Relaxed structures: Al0.125Ga0.875N/In0.1875Al0.6875Ga0.125N on GaN(0001)

Each layer is strained to the substrate's lattice, and an alloy is one quasirandom cell.

A superlattice of the two layers (Al21Ga22In5N48), relaxed in r2SCAN:
96
Lattice="6.364 0 0 -3.182 5.5114 0 0 0 30.9261" pbc="T T T"
N 4.804 0.932 0.571
N 0.005 3.606 0.608
N 3.158 3.65 0.587
N 1.544 0.927 0.834
Ga 1.579 4.584 1.243
Al -0.03 1.834 1.297
Ga 3.198 1.831 1.288
Ga -1.598 4.546 1.27
N 3.188 1.833 3.228
N -0.028 1.875 3.192
N -1.566 4.549 3.232
N 1.547 4.567 3.211
Ga 1.574 0.91 3.805
Al -0.008 3.662 3.83
Ga 3.17 3.671 3.849
Ga 4.77 0.907 3.85
N -0.001 3.668 5.73
N 1.585 0.913 5.771
N 4.77 0.91 5.798
N 3.175 3.67 5.799
Ga 0 1.839 6.406
Ga 3.173 1.829 6.419
Ga -1.586 4.588 6.404
Ga 1.578 4.583 6.422
N 0.004 1.839 8.36
N 3.181 1.833 8.378
N -1.584 4.593 8.366
N 1.587 4.59 8.378
Ga 1.588 0.916 9.01
Ga 4.78 0.921 9.002
Ga -0.001 3.67 9.013
Ga 3.187 3.676 9.001
N 1.559 0.938 10.975
N 4.818 0.944 10.96
N 0.002 3.637 10.971
N 3.192 3.681 10.955
Al 0.004 1.84 11.578
Ga 3.192 1.836 11.57
Ga -1.581 4.597 11.602
Ga 1.594 4.603 11.572
N 3.199 1.839 13.515
N 0.003 1.878 13.477
N 1.566 4.592 13.518
N -1.548 4.584 13.58
Al 0.034 3.666 14.12
Ga 3.166 3.675 14.14
Ga 4.79 0.924 14.16
Ga 1.595 0.954 14.151
N 0.151 3.609 15.995
N 4.787 0.919 16.14
N 1.605 1.078 16.109
N 3.062 3.614 16.078
Al 0.006 1.873 16.688
Al 3.204 1.862 16.712
In -1.561 4.579 16.708
Al 1.593 4.582 16.713
N -0.111 1.94 18.573
N 3.316 1.923 18.615
N 1.589 4.593 18.654
N -1.567 4.46 18.814
Al 4.804 0.934 19.23
In 1.583 0.96 19.341
Al 0.017 3.663 19.331
Al 3.185 3.687 19.288
N 4.927 0.89 21.137
N 3.178 3.776 21.172
N 0.017 3.619 21.266
N 1.481 0.888 21.45
Al -0.017 1.83 21.946
Ga -1.595 4.565 21.945
Ga 1.605 4.609 21.884
In 3.248 1.844 21.96
N -0.039 1.836 23.86
N -1.607 4.58 23.949
N 1.585 4.609 23.866
N 3.187 1.836 24.072
Al 1.559 0.937 24.493
Al 4.777 0.907 24.537
Al 0.013 3.664 24.458
Al 3.144 3.682 24.515
N 0.132 3.607 26.335
N 4.773 0.903 26.436
N 1.566 1.062 26.386
N 3.034 3.627 26.377
Al -0.019 1.858 27.007
Al 3.175 1.856 26.984
In -1.589 4.577 27.034
Al 1.577 4.583 27.048
N -0.137 1.923 28.893
N 3.296 1.915 28.889
N 1.574 4.591 28.986
N -1.598 4.455 29.141
Al 4.764 0.937 29.56
In 1.578 0.966 29.646
Al -0.003 3.655 29.629
Al 3.163 3.657 29.61

A superlattice of the two layers (Al18Ga25In5N48), relaxed in r2SCAN:
96
Lattice="6.364 0 0 -3.182 5.5114 0 0 0 30.9261" pbc="T T T"
N -0.041 1.874 0.62
N 1.541 4.572 0.635
N -1.58 4.55 0.664
N 3.169 1.832 0.829
Ga 1.543 0.9 1.283
Ga 4.776 0.899 1.326
Al -0.017 3.664 1.263
Ga 3.159 3.691 1.326
N 1.565 0.905 3.238
N -0.009 3.667 3.169
N 4.771 0.903 3.265
N 3.166 3.68 3.268
Ga -0.009 1.841 3.868
Ga 3.165 1.826 3.857
Ga -1.591 4.583 3.866
Ga 1.566 4.58 3.882
N -0.006 1.837 5.816
N 3.174 1.827 5.819
N -1.589 4.587 5.821
N 1.576 4.586 5.832
Ga 3.178 3.668 6.442
Ga 1.582 0.914 6.454
Ga 4.77 0.917 6.454
Ga -0.007 3.664 6.469
N 1.553 0.933 8.414
N 4.81 0.936 8.414
N -0.002 3.629 8.418
N 3.184 3.672 8.393
Al 0.001 1.834 9.026
Ga 3.181 1.831 9.016
Ga -1.589 4.591 9.027
Ga 1.589 4.59 9.018
N 0.007 1.874 10.926
N 3.184 1.835 10.961
N -1.554 4.575 10.982
N 1.563 4.573 10.966
Ga 1.59 0.921 11.589
Ga 4.785 0.916 11.569
Al 0.009 3.67 11.555
Ga 3.182 3.677 11.58
N 0.02 3.677 13.443
N 4.784 0.909 13.515
N 3.182 3.678 13.525
N 1.602 0.921 13.555
Ga -0.007 1.862 14.133
Ga -1.567 4.566 14.131
Ga 3.212 1.846 14.16
Ga 1.587 4.587 14.162
N -0.111 1.924 16.064
N 3.32 1.907 16.111
N -1.563 4.443 16.069
N 1.592 4.589 16.14
In 1.584 0.909 16.74
Al 4.807 0.923 16.697
Al 0.003 3.666 16.734
Al 3.207 3.69 16.69
N 4.93 0.894 18.583
N 3.206 3.797 18.571
N 0.011 3.634 18.669
N 1.487 0.89 18.85
Ga 1.616 4.609 19.286
Al -0.007 1.838 19.351
In 3.245 1.861 19.357
Ga -1.584 4.578 19.376
N -0.023 1.842 21.261
N 1.6 4.609 21.265
N -1.594 4.587 21.364
N 3.199 1.842 21.469
Al 1.574 0.947 21.898
Al 4.789 0.913 21.929
Al 0.029 3.667 21.858
Al 3.155 3.683 21.92
N 0.147 3.61 23.725
N 4.784 0.908 23.83
N 1.581 1.069 23.787
N 3.047 3.629 23.78
Al -0.005 1.865 24.397
Al 3.188 1.86 24.389
In -1.571 4.58 24.421
Al 1.586 4.586 24.436
N -0.126 1.935 26.276
N 3.303 1.919 26.3
N 1.577 4.593 26.363
N -1.58 4.457 26.519
Al 4.788 0.933 26.935
In 1.572 0.961 27.033
Al 0.006 3.659 27.026
Al 3.171 3.681 26.984
N 4.909 0.886 28.845
N 0.008 3.614 28.948
N 3.161 3.77 28.863
N 1.464 0.885 29.135
Al -0.027 1.832 29.635
Ga -1.605 4.559 29.613
Ga 1.589 4.598 29.575
In 3.226 1.842 29.656
